Relaxed structures: Pnma Ni2Si(001) on P-3m1 PtSe2(0001)

4 cells of Ni2Si(001) on 6 of PtSe2(0001), with [010] along [11-20]; the film is strained by +0.9% and −1.4% in the plane and +0.4% along its normal. The learned potential PET-MAD placed the film on the substrate, for up to three pairs of terminations. DFT then relaxed up to 6 Å on each side of the interface, with the rest of the substrate held and the rest of the film rigid, and the same atoms of each slab alone.

The interface (64 Ni, 18 Pt, 36 Se and 32 Si atoms), relaxed in r2SCAN+rVV10:
150
Lattice="3.7303 0 0 0 19.3831 0 0 0 43.2" pbc="T T F"
Se 1.87 1.076 7.503
Se 0.005 4.306 7.503
Se 1.871 7.537 7.503
Se 0.005 10.767 7.503
Se 1.871 13.998 7.503
Se 0.005 17.228 7.503
Pt 0.005 -0.001 8.808
Pt 1.87 3.229 8.808
Pt 0.005 6.46 8.808
Pt 1.87 9.691 8.808
Pt 0.005 12.921 8.808
Pt 1.87 16.151 8.808
Se 0.003 2.152 10.094
Se 1.868 5.383 10.094
Se 0.003 8.614 10.094
Se 1.868 11.844 10.094
Se 0.003 15.075 10.094
Se 1.868 18.305 10.094
Se 1.865 1.077 12.794
Se 0 4.307 12.794
Se 1.865 7.538 12.794
Se 0 10.768 12.794
Se 1.865 13.999 12.794
Se 0 17.229 12.794
Pt 0 0 14.097
Pt 1.865 3.231 14.097
Pt 0 6.461 14.097
Pt 1.865 9.692 14.097
Pt 0 12.922 14.097
Pt 1.865 16.153 14.097
Se 0 2.154 15.399
Se 1.865 5.384 15.399
Se 0 8.615 15.399
Se 1.865 11.845 15.399
Se 0 15.076 15.399
Se 1.865 18.306 15.399
Se 1.859 14.012 17.828
Se 1.855 1.033 17.929
Se 3.724 10.75 17.879
Se 3.721 17.241 17.947
Se 3.714 4.412 18.242
Se 1.861 7.453 18.262
Pt 3.724 12.947 19.127
Pt 1.859 9.727 19.233
Pt 1.856 16.151 19.199
Pt 3.719 19.359 19.248
Pt 1.849 3.167 19.367
Pt 3.723 6.495 19.651
Se 1.86 11.903 20.455
Se 3.72 15.074 20.451
Se 3.713 2.039 20.553
Se 3.724 8.88 20.728
Se 1.853 18.317 20.675
Se 1.841 5.122 21.043
Ni 3.7 5.735 22.45
Ni 3.696 0.941 22.554
Ni 3.701 10.332 22.566
Ni 3.701 15.258 22.669
Si 1.835 11.556 23.042
Si 1.835 6.864 23.245
Si 1.835 16.391 23.207
Si 1.831 1.977 23.272
Ni 1.833 18.749 23.278
Ni 1.833 4.289 23.444
Ni 1.835 9.088 23.568
Ni 1.833 13.839 23.553
Ni 3.7 12.188 24.244
Ni 3.699 17.117 24.332
Ni 3.696 2.681 24.394
Ni 3.699 7.45 24.369
Si 3.697 19.346 24.639
Si 3.698 4.921 24.66
Si 3.698 9.699 24.762
Si 3.697 14.401 24.784
Ni 1.831 1.169 25.421
Ni 1.833 6.035 25.445
Ni 1.833 10.892 25.444
Ni 1.831 15.699 25.448
Ni 1.831 3.609 25.949
Ni 1.832 18.143 25.877
Ni 1.832 8.456 26.004
Ni 1.831 13.292 26.026
Si 3.696 12.073 26.607
Si 3.696 16.957 26.629
Si 3.696 2.395 26.655
Si 3.697 7.237 26.66
Ni 3.696 0.108 26.976
Ni 3.696 4.963 26.995
Ni 3.696 9.824 27.033
Ni 3.696 14.695 27.033
Ni 1.831 1.8 27.862
Ni 1.831 6.646 27.879
Ni 1.831 11.504 27.878
Ni 1.831 16.366 27.863
Si 1.831 4.378 28.223
Si 1.831 9.224 28.223
Si 1.831 14.07 28.223
Si 1.831 18.916 28.223
Ni 3.696 3.199 28.894
Ni 3.696 8.045 28.894
Ni 3.696 12.89 28.894
Ni 3.696 17.736 28.894
Ni 3.695 0.775 29.48
Ni 3.695 5.62 29.48
Ni 3.695 10.466 29.48
Ni 3.695 15.312 29.48
Si 1.831 1.953 30.152
Si 1.831 6.798 30.152
Si 1.831 11.644 30.152
Si 1.831 16.49 30.152
Ni 1.831 4.249 30.525
Ni 1.831 9.095 30.525
Ni 1.831 13.941 30.525
Ni 1.831 18.787 30.525
Ni 3.695 2.597 31.351
Ni 3.695 7.443 31.351
Ni 3.695 12.289 31.351
Ni 3.695 17.135 31.351
Si 3.696 0.034 31.747
Si 3.696 4.88 31.747
Si 3.696 9.725 31.747
Si 3.696 14.571 31.747
Ni 1.83 1.234 32.405
Ni 1.83 6.079 32.405
Ni 1.83 10.925 32.405
Ni 1.83 15.771 32.405
Ni 1.83 3.662 32.931
Ni 1.83 8.508 32.931
Ni 1.83 13.354 32.931
Ni 1.83 18.199 32.931
Si 3.696 2.444 33.635
Si 3.696 7.29 33.635
Si 3.696 12.136 33.635
Si 3.696 16.982 33.635
Ni 3.695 0.214 34.066
Ni 3.695 5.06 34.066
Ni 3.695 9.905 34.066
Ni 3.695 14.751 34.066
Ni 1.829 1.793 34.849
Ni 1.829 6.639 34.849
Ni 1.829 11.484 34.849
Ni 1.829 16.33 34.849
Si 1.828 4.323 35.224
Si 1.828 9.168 35.224
Si 1.828 14.014 35.224
Si 1.828 18.86 35.224
Ni 3.694 3.181 35.738
Ni 3.694 8.027 35.738
Ni 3.694 12.872 35.738
Ni 3.694 17.718 35.738

The strained slab of Pnma Ni2Si(001) alone (64 Ni and 32 Si atoms), relaxed in r2SCAN+rVV10:
96
Lattice="3.7303 0 0 0 19.3831 0 0 0 26.88" pbc="T T F"
Ni 3.691 0.692 6.889
Ni 3.691 5.537 6.888
Ni 3.691 10.382 6.889
Ni 3.691 15.229 6.889
Si 1.826 1.857 7.356
Si 1.826 6.701 7.356
Si 1.826 11.547 7.356
Si 1.826 16.394 7.356
Ni 1.826 4.137 7.773
Ni 1.826 8.982 7.773
Ni 1.826 13.828 7.773
Ni 1.826 18.674 7.773
Ni 3.691 2.561 8.567
Ni 3.691 7.405 8.566
Ni 3.691 12.252 8.567
Ni 3.691 17.098 8.567
Si 3.691 4.792 8.98
Si 3.691 9.636 8.98
Si 3.691 14.482 8.98
Si 3.691 19.328 8.98
Ni 1.826 1.173 9.676
Ni 1.826 6.019 9.677
Ni 1.826 10.864 9.676
Ni 1.826 15.71 9.676
Ni 1.826 3.587 10.226
Ni 1.826 8.432 10.226
Ni 1.825 13.278 10.226
Ni 1.826 18.124 10.226
Si 3.691 2.368 10.873
Si 3.691 7.213 10.872
Si 3.691 12.059 10.872
Si 3.691 16.905 10.872
Ni 3.691 0.108 11.265
Ni 3.691 4.954 11.265
Ni 3.691 9.8 11.265
Ni 3.691 14.645 11.265
Ni 1.825 1.783 12.115
Ni 1.825 6.628 12.115
Ni 1.825 11.474 12.115
Ni 1.825 16.32 12.115
Si 1.826 4.351 12.473
Si 1.826 9.197 12.473
Si 1.826 14.043 12.473
Si 1.826 18.889 12.473
Ni 3.691 3.172 13.144
Ni 3.691 8.018 13.144
Ni 3.691 12.864 13.144
Ni 3.691 17.709 13.144
Ni 3.69 0.748 13.731
Ni 3.69 5.593 13.731
Ni 3.69 10.439 13.731
Ni 3.69 15.285 13.731
Si 1.826 1.926 14.402
Si 1.826 6.771 14.402
Si 1.826 11.617 14.402
Si 1.826 16.463 14.402
Ni 1.826 4.222 14.775
Ni 1.826 9.068 14.775
Ni 1.826 13.914 14.775
Ni 1.826 18.76 14.775
Ni 3.69 2.57 15.602
Ni 3.69 7.416 15.602
Ni 3.69 12.262 15.602
Ni 3.69 17.108 15.602
Si 3.691 0.007 15.997
Si 3.691 4.853 15.997
Si 3.691 9.698 15.997
Si 3.691 14.544 15.997
Ni 1.825 1.207 16.655
Ni 1.825 6.053 16.655
Ni 1.825 10.898 16.655
Ni 1.825 15.744 16.655
Ni 1.824 3.635 17.181
Ni 1.824 8.481 17.181
Ni 1.825 13.327 17.181
Ni 1.825 18.172 17.181
Si 3.691 2.417 17.886
Si 3.691 7.263 17.886
Si 3.691 12.109 17.886
Si 3.691 16.955 17.886
Ni 3.689 0.187 18.316
Ni 3.689 5.033 18.316
Ni 3.689 9.879 18.316
Ni 3.689 14.724 18.316
Ni 1.824 1.766 19.099
Ni 1.824 6.612 19.099
Ni 1.824 11.458 19.099
Ni 1.824 16.303 19.099
Si 1.823 4.296 19.474
Si 1.823 9.142 19.474
Si 1.823 13.987 19.474
Si 1.823 18.833 19.474
Ni 3.688 3.154 19.988
Ni 3.688 8 19.988
Ni 3.688 12.845 19.988
Ni 3.688 17.691 19.988

The interface (64 Ni, 18 Pt, 36 Se and 32 Si atoms), relaxed in r2SCAN+rVV10:
150
Lattice="3.7303 0 0 0 19.3831 0 0 0 43.2" pbc="T T F"
Se 1.87 1.076 7.559
Se 0.005 4.306 7.559
Se 1.871 7.537 7.559
Se 0.005 10.767 7.559
Se 1.871 13.998 7.559
Se 0.005 17.228 7.559
Pt 0.005 -0.001 8.864
Pt 1.87 3.229 8.864
Pt 0.005 6.46 8.864
Pt 1.87 9.691 8.864
Pt 0.005 12.921 8.864
Pt 1.87 16.151 8.864
Se 0.003 2.152 10.15
Se 1.868 5.383 10.15
Se 0.003 8.614 10.15
Se 1.868 11.844 10.15
Se 0.003 15.075 10.15
Se 1.868 18.305 10.15
Se 1.865 1.077 12.85
Se 0 4.307 12.85
Se 1.865 7.538 12.85
Se 0 10.768 12.85
Se 1.865 13.999 12.85
Se 0 17.229 12.85
Pt 0 0 14.152
Pt 1.865 3.231 14.152
Pt 0 6.461 14.152
Pt 1.865 9.692 14.152
Pt 0 12.922 14.152
Pt 1.865 16.153 14.152
Se 0 2.154 15.455
Se 1.865 5.384 15.455
Se 0 8.615 15.455
Se 1.865 11.845 15.455
Se 0 15.076 15.455
Se 1.865 18.306 15.455
Se 1.855 7.57 17.802
Se 3.718 10.87 17.865
Se 3.715 4.267 18.128
Se 1.852 14.096 18.211
Se 3.714 17.226 18.185
Se 1.843 1.189 18.278
Pt 3.719 6.542 19.138
Pt 1.854 9.734 19.092
Pt 3.718 12.939 19.404
Pt 3.708 0.035 19.497
Pt 1.844 3.329 19.534
Pt 1.848 16.178 19.541
Se 3.722 8.67 20.406
Se 1.851 11.757 20.547
Se 1.852 5.677 20.584
Se 1.84 18.346 20.762
Se 3.698 2.08 21.019
Se 3.712 15.111 20.999
Ni 1.788 16.497 22.521
Ni 1.818 1.943 22.642
Ni 1.812 6.614 22.726
Ni 1.809 11.421 22.77
Si 1.804 8.907 23.073
Si 1.806 18.755 23.125
Si 1.807 4.159 23.172
Si 1.801 13.608 23.201
Ni 3.661 14.96 23.432
Ni 3.674 0.527 23.775
Ni 3.674 5.307 23.819
Ni 3.671 10.111 23.826
Ni 3.663 17.489 24.14
Ni 3.671 2.938 24.248
Ni 3.671 7.733 24.211
Ni 3.67 12.6 24.286
Si 1.801 16.225 24.764
Si 1.805 1.673 24.94
Si 1.804 6.514 24.977
Si 1.803 11.329 25.003
Ni 1.804 4.228 25.435
Ni 1.804 9.044 25.383
Ni 1.803 13.989 25.404
Ni 1.801 18.763 25.394
Ni 3.667 15.644 26.039
Ni 3.669 1.047 26.195
Ni 3.668 5.895 26.212
Ni 3.668 10.744 26.213
Si 3.667 18.125 26.535
Si 3.669 3.598 26.571
Si 3.668 8.454 26.551
Si 3.668 13.37 26.582
Ni 1.804 2.412 27.234
Ni 1.803 7.269 27.231
Ni 1.802 12.138 27.223
Ni 1.801 16.928 27.183
Ni 1.802 4.853 27.839
Ni 1.802 9.708 27.816
Ni 1.802 14.554 27.83
Ni 1.802 19.373 27.822
Si 3.667 1.185 28.485
Si 3.667 6.031 28.485
Si 3.667 10.877 28.485
Si 3.667 15.723 28.485
Ni 3.667 3.481 28.861
Ni 3.667 8.327 28.861
Ni 3.667 13.173 28.861
Ni 3.667 18.018 28.861
Ni 1.802 1.855 29.695
Ni 1.802 6.701 29.695
Ni 1.802 11.547 29.695
Ni 1.802 16.393 29.695
Si 1.802 4.151 30.07
Si 1.802 8.996 30.07
Si 1.802 13.842 30.07
Si 1.802 18.688 30.07
Ni 3.666 0.484 30.741
Ni 3.666 5.33 30.741
Ni 3.666 10.176 30.741
Ni 3.666 15.022 30.741
Ni 3.667 2.904 31.287
Ni 3.667 7.75 31.287
Ni 3.667 12.596 31.287
Ni 3.667 17.441 31.287
Si 1.803 1.746 32.017
Si 1.803 6.591 32.017
Si 1.803 11.437 32.017
Si 1.803 16.283 32.017
Ni 1.803 4.277 32.345
Ni 1.803 9.123 32.345
Ni 1.803 13.969 32.345
Ni 1.803 18.815 32.345
Ni 3.667 1.099 33.174
Ni 3.667 5.945 33.174
Ni 3.667 10.791 33.174
Ni 3.667 15.636 33.174
Si 3.669 3.608 33.514
Si 3.669 8.454 33.514
Si 3.669 13.3 33.514
Si 3.669 18.146 33.514
Ni 1.802 2.427 34.391
Ni 1.802 7.272 34.391
Ni 1.802 12.118 34.391
Ni 1.802 16.964 34.391
Ni 1.802 0.037 34.746
Ni 1.802 4.883 34.746
Ni 1.802 9.729 34.746
Ni 1.802 14.575 34.746
Si 3.668 1.218 35.474
Si 3.668 6.064 35.474
Si 3.668 10.91 35.474
Si 3.668 15.755 35.474
Ni 3.667 3.559 35.687
Ni 3.667 8.405 35.687
Ni 3.667 13.251 35.687
Ni 3.667 18.096 35.687

The strained slab of Pnma Ni2Si(001) alone (64 Ni and 32 Si atoms), relaxed in r2SCAN+rVV10:
96
Lattice="3.7303 0 0 0 19.3831 0 0 0 25.92" pbc="T T F"
Ni 1.793 1.865 6.523
Ni 1.793 6.71 6.523
Ni 1.793 11.556 6.523
Ni 1.793 16.402 6.523
Si 1.793 4.178 6.755
Si 1.793 9.024 6.755
Si 1.793 13.87 6.755
Si 1.793 18.716 6.755
Ni 3.658 0.516 7.445
Ni 3.658 5.362 7.445
Ni 3.658 10.208 7.445
Ni 3.658 15.054 7.445
Ni 3.658 2.975 7.832
Ni 3.658 7.821 7.832
Ni 3.658 12.666 7.832
Ni 3.658 17.512 7.832
Si 1.793 1.739 8.695
Si 1.793 6.585 8.695
Si 1.793 11.431 8.695
Si 1.793 16.276 8.695
Ni 1.793 4.264 9.059
Ni 1.793 9.11 9.059
Ni 1.793 13.956 9.059
Ni 1.793 18.802 9.059
Ni 3.658 1.077 9.864
Ni 3.658 5.923 9.864
Ni 3.658 10.768 9.864
Ni 3.658 15.614 9.864
Si 3.658 3.638 10.231
Si 3.658 8.484 10.231
Si 3.658 13.33 10.231
Si 3.658 18.175 10.231
Ni 1.793 2.46 10.914
Ni 1.793 7.306 10.915
Ni 1.793 12.152 10.914
Ni 1.793 16.997 10.915
Ni 1.793 0.041 11.501
Ni 1.793 4.887 11.501
Ni 1.793 9.733 11.501
Ni 1.793 14.579 11.501
Si 3.658 1.217 12.169
Si 3.658 6.063 12.169
Si 3.658 10.908 12.169
Si 3.658 15.754 12.169
Ni 3.658 3.513 12.546
Ni 3.658 8.358 12.546
Ni 3.658 13.204 12.546
Ni 3.658 18.05 12.546
Ni 1.792 1.887 13.38
Ni 1.792 6.733 13.38
Ni 1.792 11.579 13.38
Ni 1.792 16.424 13.38
Si 1.792 4.182 13.754
Si 1.792 9.028 13.754
Si 1.792 13.874 13.754
Si 1.792 18.72 13.754
Ni 3.657 0.516 14.425
Ni 3.657 5.362 14.425
Ni 3.657 10.207 14.425
Ni 3.657 15.053 14.425
Ni 3.658 2.936 14.971
Ni 3.658 7.782 14.971
Ni 3.658 12.627 14.971
Ni 3.658 17.473 14.971
Si 1.794 1.777 15.701
Si 1.794 6.623 15.701
Si 1.794 11.469 15.701
Si 1.794 16.315 15.701
Ni 1.794 4.309 16.029
Ni 1.794 9.155 16.029
Ni 1.794 14.001 16.029
Ni 1.794 18.846 16.029
Ni 3.658 1.131 16.858
Ni 3.658 5.976 16.858
Ni 3.658 10.822 16.858
Ni 3.658 15.668 16.858
Si 3.66 3.64 17.198
Si 3.66 8.486 17.198
Si 3.66 13.332 17.198
Si 3.66 18.177 17.198
Ni 1.793 2.458 18.076
Ni 1.793 7.304 18.076
Ni 1.793 12.15 18.076
Ni 1.793 16.995 18.076
Ni 1.792 0.069 18.43
Ni 1.792 4.915 18.43
Ni 1.792 9.761 18.43
Ni 1.792 14.606 18.43
Si 3.659 1.25 19.159
Si 3.659 6.096 19.159
Si 3.659 10.941 19.159
Si 3.659 15.787 19.159
Ni 3.658 3.591 19.371
Ni 3.658 8.437 19.371
Ni 3.658 13.282 19.371
Ni 3.658 18.128 19.371

The interface (64 Ni, 18 Pt, 36 Se and 32 Si atoms), relaxed in r2SCAN+rVV10:
150
Lattice="3.7303 0 0 0 19.3831 0 0 0 43.2" pbc="T T F"
Se 1.87 1.076 7.53
Se 0.005 4.306 7.53
Se 1.871 7.537 7.53
Se 0.005 10.767 7.53
Se 1.871 13.998 7.53
Se 0.005 17.228 7.53
Pt 0.005 -0.001 8.835
Pt 1.87 3.229 8.835
Pt 0.005 6.46 8.835
Pt 1.87 9.691 8.835
Pt 0.005 12.921 8.835
Pt 1.87 16.151 8.835
Se 0.003 2.152 10.121
Se 1.868 5.383 10.121
Se 0.003 8.614 10.121
Se 1.868 11.844 10.121
Se 0.003 15.075 10.121
Se 1.868 18.305 10.121
Se 1.865 1.077 12.821
Se 0 4.307 12.821
Se 1.865 7.538 12.821
Se 0 10.768 12.821
Se 1.865 13.999 12.821
Se 0 17.229 12.821
Pt 0 0 14.124
Pt 1.865 3.231 14.124
Pt 0 6.461 14.124
Pt 1.865 9.692 14.124
Pt 0 12.922 14.124
Pt 1.865 16.153 14.124
Se 0 2.154 15.427
Se 1.865 5.384 15.427
Se 0 8.615 15.427
Se 1.865 11.845 15.427
Se 0 15.076 15.427
Se 1.865 18.306 15.427
Se 1.81 7.469 17.869
Se 0.052 17.161 17.868
Se 1.777 1.187 18.077
Se 3.657 4.238 18.114
Se 0.085 10.878 18.077
Se 1.935 13.93 18.114
Pt 3.671 0.017 19.225
Pt 3.685 6.457 19.217
Pt 1.922 9.708 19.226
Pt 1.908 16.15 19.217
Pt 1.765 3.246 19.478
Pt 0.097 12.937 19.478
Se 3.713 8.577 20.47
Se 1.879 18.269 20.471
Se 1.887 5.521 20.668
Se 3.706 15.212 20.667
Se 3.489 2.167 20.92
Se 2.104 11.859 20.921
Si 2.863 3.553 22.844
Si 2.804 8.364 22.764
Si 2.732 13.245 22.844
Si 2.792 18.056 22.764
Ni 2.694 5.931 22.92
Ni 2.901 15.622 22.92
Ni 2.85 1.006 23.046
Ni 2.745 10.698 23.046
Ni 0.972 4.236 23.886
Ni 0.924 9.072 23.862
Ni 0.893 13.927 23.886
Ni 0.941 18.763 23.862
Si 0.982 1.65 24.192
Si 0.87 6.5 24.154
Si 0.884 11.341 24.192
Si 0.996 16.192 24.154
Ni 2.849 2.754 24.948
Ni 2.761 7.605 24.91
Ni 2.747 12.446 24.948
Ni 2.835 17.297 24.91
Ni 2.809 5.189 25.447
Ni 2.787 14.881 25.447
Ni 2.805 0.329 25.485
Ni 2.792 10.02 25.485
Si 0.943 3.982 26.167
Si 0.924 8.819 26.161
Si 0.922 13.673 26.167
Si 0.941 18.51 26.161
Ni 0.948 1.694 26.51
Ni 0.933 6.535 26.488
Ni 0.917 11.385 26.51
Ni 0.933 16.226 26.488
Ni 2.802 3.38 27.369
Ni 2.795 8.212 27.366
Ni 2.794 13.072 27.369
Ni 2.801 17.903 27.366
Si 2.805 1.11 27.734
Si 2.799 5.947 27.722
Si 2.791 10.801 27.734
Si 2.797 15.639 27.722
Ni 0.933 4.751 28.401
Ni 0.933 9.597 28.401
Ni 0.933 14.443 28.401
Ni 0.933 19.288 28.401
Ni 0.933 2.327 28.982
Ni 0.933 7.173 28.982
Ni 0.933 12.018 28.982
Ni 0.933 16.864 28.982
Si 2.798 3.505 29.655
Si 2.798 8.351 29.655
Si 2.798 13.197 29.655
Si 2.798 18.042 29.655
Ni 2.798 0.955 30.032
Ni 2.798 5.801 30.032
Ni 2.798 10.647 30.032
Ni 2.798 15.492 30.032
Ni 0.932 4.158 30.854
Ni 0.932 9.004 30.854
Ni 0.932 13.85 30.854
Ni 0.932 18.696 30.854
Si 0.932 1.602 31.213
Si 0.932 6.447 31.213
Si 0.932 11.293 31.213
Si 0.932 16.139 31.213
Ni 2.796 2.809 31.915
Ni 2.796 7.654 31.915
Ni 2.796 12.5 31.915
Ni 2.796 17.346 31.915
Ni 2.797 0.383 32.485
Ni 2.797 5.228 32.485
Ni 2.797 10.074 32.485
Ni 2.797 14.92 32.485
Si 0.932 4.024 33.145
Si 0.932 8.87 33.145
Si 0.932 13.715 33.145
Si 0.932 18.561 33.145
Ni 0.932 1.762 33.45
Ni 0.932 6.608 33.45
Ni 0.932 11.453 33.45
Ni 0.932 16.299 33.45
Ni 2.796 3.442 34.389
Ni 2.796 8.288 34.389
Ni 2.796 13.133 34.389
Ni 2.796 17.979 34.389
Si 2.797 1.199 34.926
Si 2.797 6.045 34.926
Si 2.797 10.891 34.926
Si 2.797 15.737 34.926
Ni 0.932 4.804 35.266
Ni 0.932 9.65 35.266
Ni 0.932 14.495 35.266
Ni 0.932 19.341 35.266
Ni 0.931 2.419 35.7
Ni 0.931 7.264 35.7
Ni 0.931 12.11 35.7
Ni 0.931 16.956 35.7

The strained slab of Pnma Ni2Si(001) alone (64 Ni and 32 Si atoms), relaxed in r2SCAN+rVV10:
96
Lattice="3.7303 0 0 0 19.3831 0 0 0 25.92" pbc="T T F"
Si 2.799 3.409 6.455
Si 2.799 8.254 6.455
Si 2.799 13.1 6.455
Si 2.799 17.946 6.455
Ni 2.799 0.962 6.788
Ni 2.799 5.808 6.788
Ni 2.799 10.654 6.788
Ni 2.799 15.499 6.788
Ni 0.934 4.196 7.549
Ni 0.934 9.042 7.549
Ni 0.934 13.888 7.549
Ni 0.934 18.733 7.549
Si 0.934 1.642 7.859
Si 0.934 6.488 7.859
Si 0.934 11.334 7.859
Si 0.934 16.179 7.859
Ni 2.799 2.757 8.653
Ni 2.799 7.602 8.653
Ni 2.799 12.448 8.653
Ni 2.799 17.294 8.653
Ni 2.799 0.321 9.205
Ni 2.799 5.167 9.205
Ni 2.799 10.012 9.205
Ni 2.799 14.858 9.205
Si 0.934 3.96 9.848
Si 0.934 8.805 9.848
Si 0.934 13.651 9.848
Si 0.934 18.497 9.848
Ni 0.934 1.684 10.2
Ni 0.934 6.53 10.2
Ni 0.934 11.376 10.2
Ni 0.934 16.221 10.2
Ni 2.799 3.372 11.084
Ni 2.799 8.217 11.084
Ni 2.799 13.063 11.084
Ni 2.799 17.909 11.084
Si 2.799 1.109 11.437
Si 2.799 5.955 11.437
Si 2.799 10.801 11.437
Si 2.799 15.647 11.437
Ni 0.934 4.745 12.108
Ni 0.934 9.591 12.108
Ni 0.934 14.437 12.108
Ni 0.934 19.283 12.108
Ni 0.934 2.321 12.689
Ni 0.934 7.167 12.689
Ni 0.934 12.012 12.689
Ni 0.934 16.858 12.689
Si 2.799 3.499 13.362
Si 2.799 8.345 13.362
Si 2.799 13.191 13.362
Si 2.799 18.037 13.362
Ni 2.799 0.949 13.739
Ni 2.799 5.795 13.739
Ni 2.799 10.641 13.739
Ni 2.799 15.487 13.739
Ni 0.933 4.153 14.561
Ni 0.933 8.998 14.561
Ni 0.933 13.844 14.561
Ni 0.933 18.69 14.561
Si 0.933 1.596 14.92
Si 0.933 6.442 14.92
Si 0.933 11.287 14.92
Si 0.933 16.133 14.92
Ni 2.797 2.803 15.621
Ni 2.797 7.649 15.621
Ni 2.797 12.494 15.621
Ni 2.797 17.34 15.621
Ni 2.798 0.377 16.192
Ni 2.798 5.223 16.192
Ni 2.798 10.069 16.192
Ni 2.798 14.914 16.192
Si 0.933 4.018 16.852
Si 0.933 8.864 16.852
Si 0.933 13.71 16.852
Si 0.933 18.555 16.852
Ni 0.933 1.756 17.157
Ni 0.933 6.602 17.157
Ni 0.933 11.448 17.157
Ni 0.933 16.294 17.157
Ni 2.797 3.436 18.096
Ni 2.797 8.282 18.096
Ni 2.797 13.128 18.096
Ni 2.797 17.974 18.096
Si 2.798 1.194 18.633
Si 2.798 6.039 18.633
Si 2.798 10.885 18.633
Si 2.798 15.731 18.633
Ni 0.933 4.798 18.973
Ni 0.933 9.644 18.973
Ni 0.933 14.49 18.973
Ni 0.933 19.335 18.973
Ni 0.932 2.413 19.407
Ni 0.932 7.259 19.407
Ni 0.932 12.104 19.407
Ni 0.932 16.95 19.407
